Relaxed structures from a DFT study of a free-standing (011) film of 8 cation layers cut from polar orthorhombic (Pca21) Hf0.5Zr0.5O2; polar axis c, Hf and Zr in alternate planes, with 1 × (O replaced by 2 F) on each face per 37 Å² cell, faces named by its polarization as cut

They can include metastable forms, forms that only their symmetry keeps from distorting, and reference structures, such as a clean host or a free molecule. Many lattices were held, and may come from another functional. Learned potentials proposed many of the starting structures, and made any amorphous part.

A film (4 F, 8 Hf, 30 O and 8 Zr atoms), relaxed in r2SCAN+rVV10:
50
Lattice="5.2481 0 0 0.0182 7.1418 0 0 0 30.4" pbc="T T F"
F 5.169 6.732 7.022
O 4.116 1.754 8.748
Hf 0.168 0.127 8.835
O 1.419 1.766 8.768
F 3.609 4.539 9.048
O 0.952 5.262 9.126
Zr 0.191 3.342 9.245
O 4.02 6.892 10.335
Hf 2.847 1.652 10.383
Zr 2.438 5.412 10.643
O 1.389 0.107 10.651
O 1.709 3.379 10.817
O 4.437 2.939 10.927
O 3.812 5.14 12.276
O 3.287 1.114 12.405
O 1.195 5.384 12.392
Zr 5.066 7.076 12.365
Hf 0.162 3.571 12.627
O 0.73 1.616 12.862
Hf 2.79 5.228 14.104
O 4.124 3.34 14.167
O 1.572 3.579 14.184
Zr 2.433 1.634 14.271
O 4.383 6.696 14.285
O 1.734 6.846 14.584
O 0.829 1.69 15.756
O 3.413 4.941 16.046
O 3.465 1.651 16.093
Zr 4.95 3.301 16.144
Hf 0.107 6.993 16.112
O 0.696 5.037 16.383
O 1.813 6.948 17.465
Zr 2.329 4.954 17.713
O 4.468 0.174 17.961
O 1.399 3.072 17.971
Hf 2.776 1.437 18.05
O 4.028 3.297 18.056
O 3.333 5.525 19.421
O 0.832 5.058 19.565
O 1.161 1.224 19.705
Hf 0.135 3.048 19.678
O 3.793 1.586 20.02
Zr 4.956 6.796 19.989
Hf 2.36 5.104 21.09
O 1.58 3.212 21.238
F 4.169 3.915 21.248
Zr 2.366 1.197 21.556
O 1.149 6.67 21.601
O 3.683 6.682 21.62
F 2.603 1.732 23.378

A film (4 F, 8 Hf, 30 O and 8 Zr atoms), relaxed in r2SCAN+rVV10:
50
Lattice="5.2481 0 0 0.0182 7.1418 0 0 0 30.3" pbc="T T F"
F 0.116 6.666 6.986
O 1.631 1.7 8.722
O 4.332 1.692 8.703
Hf 0.381 0.061 8.796
F 3.819 4.48 9.011
O 1.162 5.202 9.086
Zr 0.405 3.283 9.205
Hf 3.06 1.595 10.324
O 4.235 6.829 10.298
O 1.605 0.046 10.618
Zr 2.648 5.343 10.613
O 1.922 3.312 10.768
O 4.647 2.886 10.884
O 3.986 5.078 12.247
O 3.501 1.074 12.348
Zr 0.032 6.995 12.319
O 1.379 5.314 12.355
Hf 0.339 3.514 12.605
O 0.916 1.554 12.84
Hf 2.977 5.177 14.113
Zr 2.663 1.584 14.16
O 4.346 3.315 14.159
O 1.778 3.5 14.151
O 4.602 6.599 14.219
O 1.946 6.841 14.539
O 3.859 1.461 15.912
O 1.212 1.641 15.909
O 3.585 4.892 16.042
Hf 0.18 7.014 16.093
Zr 0.024 3.332 16.166
O 0.906 5.119 16.232
Hf 2.742 1.558 17.633
Zr 2.458 5.144 17.698
O 1.613 7.025 17.704
O 1.649 3.248 17.796
O 4.302 3.084 17.9
O 4.196 6.902 17.858
O 0.753 5.134 19.53
O 3.414 4.959 19.568
O 3.319 1.568 19.652
Zr 4.612 6.836 19.897
Hf 4.735 3.221 19.957
O 0.562 1.337 20.1
Hf 2.051 5.015 21.103
O 3.079 6.816 21.3
Zr 2.111 1.683 21.454
O 0.849 3.406 21.479
O 3.359 3.363 21.49
F 0.514 6.311 21.742
F 1.916 1.299 23.314

A film (4 F, 8 Hf, 30 O and 8 Zr atoms), relaxed in r2SCAN+rVV10:
50
Lattice="5.2481 0 0 0.0182 7.1418 0 0 0 30.2" pbc="T T F"
F 0.768 7.01 6.977
F 4.649 1.897 8.561
O 2.302 4.95 8.625
O 2 1.467 8.82
O 5.066 4.985 8.776
Hf 1.155 6.65 8.814
Zr 1.115 3.291 9.052
Zr 3.685 5.039 10.216
Hf 3.543 1.454 10.275
O 2.575 6.779 10.43
O 5.105 7.034 10.406
O 2.545 3.283 10.533
O 5.092 3.183 10.628
O 4.065 1.446 12.308
O 4.171 5.101 12.287
O 1.394 1.531 12.425
O 1.447 5.071 12.396
Zr 0.405 6.876 12.541
Hf 0.407 3.322 12.614
Hf 2.937 5.089 13.931
Zr 2.879 1.503 13.965
O 1.893 6.849 14.1
O 1.863 3.322 14.169
O 4.399 3.31 14.2
O 4.458 6.834 14.223
O 0.8 1.478 16.027
O 3.512 1.488 15.996
O 3.474 5.107 15.973
O 0.79 5.093 16.094
Zr 5.033 3.297 16.231
Hf 4.993 6.852 16.265
Hf 2.256 1.477 17.581
Zr 2.278 5.066 17.654
O 1.269 3.269 17.771
O 1.234 6.87 17.8
O 3.846 3.354 17.888
O 3.758 6.839 17.909
O 2.817 1.616 19.568
O 0.115 1.516 19.662
O 2.822 4.907 19.79
O 0.104 5.161 19.768
Hf 4.365 3.345 19.922
Zr 4.241 6.9 19.981
Zr 1.545 1.508 21.144
O 0.66 3.331 21.376
Hf 1.523 5.291 21.382
O 2.86 6.955 21.421
F 3.258 2.906 21.635
O 0.376 6.991 21.57
F 1.895 4.935 23.223

A film (4 F, 8 Hf, 30 O and 8 Zr atoms), relaxed in r2SCAN+rVV10:
50
Lattice="5.2481 0 0 0.0182 7.1418 0 0 0 30.2" pbc="T T F"
F 5.264 6.681 7.022
O 1.516 1.69 8.734
O 4.231 1.663 8.747
Hf 0.297 0.032 8.843
F 3.723 4.565 8.901
O 1.085 5.188 9.065
Zr 0.293 3.299 9.171
Hf 2.945 1.589 10.325
O 4.197 6.809 10.388
Zr 2.586 5.291 10.595
O 1.605 7.133 10.614
O 1.77 3.298 10.735
O 4.429 3.084 10.819
O 3.436 1.206 12.342
O 1.167 5.259 12.316
O 3.769 5.126 12.363
Zr 5.173 6.978 12.43
Hf 0.144 3.489 12.569
O 0.817 1.583 12.714
Zr 2.538 1.561 14.125
O 1.626 3.453 14.119
Hf 2.687 5.197 14.141
O 4.188 3.295 14.172
O 4.235 6.791 14.262
O 1.58 6.885 14.326
O 3.6 1.506 15.997
O 0.947 1.677 15.975
O 3.475 4.972 15.995
Zr 5.051 3.4 16.09
O 0.877 5.096 16.077
Hf 5.245 6.952 16.094
O 1.618 6.984 17.536
Hf 2.415 1.682 17.622
Zr 2.509 5.198 17.802
O 4.225 6.633 17.837
O 3.991 3.305 17.875
O 1.351 3.4 17.94
O 3.23 1.295 19.422
O 0.645 1.535 19.556
Hf 5.157 3.507 19.632
O 0.899 5.33 19.558
O 3.545 5.007 19.813
Zr 4.774 6.946 19.884
Zr 2.148 1.511 21.07
O 1.365 3.417 21.181
F 3.982 2.812 21.278
Hf 2.196 5.367 21.372
O 0.975 7.009 21.492
O 3.5 7.019 21.475
F 2.569 4.873 23.178
